Relaxed crystal structures

Bi4Sc11MoS24 (Pm), relaxed in r2SCAN:
{"group": "Pm", "cell": {"a": 10.707, "b": 7.605, "c": 10.879, "beta": 109.59}, "sites": [["Bi", "1a", 0.0356, 0, 0.1917], ["Bi", "1b", 0.0416, 0.5, 0.1841], ["Bi", "2c", 0.9643, 0.2482, 0.8034], ["Mo", "1a", 0.1588, 0, 0.5816], ["Sc", "1b", 0.1618, 0.5, 0.5823], ["Sc", "2c", 0.8408, 0.2513, 0.4111], ["Sc", "1a", 0.4402, 0, 0.336], ["Sc", "1b", 0.444, 0.5, 0.334], ["Sc", "2c", 0.5574, 0.2498, 0.6605], ["Sc", "1a", 0.6697, 0, 0.9934], ["Sc", "1b", 0.6712, 0.5, 0.9941], ["Sc", "2c", 0.3315, 0.2484, -0.0002], ["S", "1a", 0.1232, 0, 0.9671], ["S", "1b", 0.126, 0.5, 0.9632], ["S", "2c", 0.8788, 0.2514, 0.028], ["S", "1a", 0.3877, 0, 0.5569], ["S", "1b", 0.3911, 0.5, 0.5535], ["S", "2c", 0.6097, 0.2479, 0.4407], ["S", "1a", 0.4809, 0, 0.1133], ["S", "1b", 0.4813, 0.5, 0.1112], ["S", "2c", 0.52, 0.2496, 0.8831], ["S", "1a", 0.7227, 0, 0.7686], ["S", "1b", 0.7207, 0.5, 0.7687], ["S", "2c", 0.2786, 0.2513, 0.2249], ["S", "1a", 0.7976, 0, 0.2449], ["S", "1b", 0.8006, 0.5, 0.2457], ["S", "2c", 0.2014, 0.2437, 0.7459], ["S", "1a", 0.9267, 0, 0.5839], ["S", "1b", 0.9202, 0.5, 0.5811], ["S", "2c", 0.0822, 0.245, 0.4157]]}
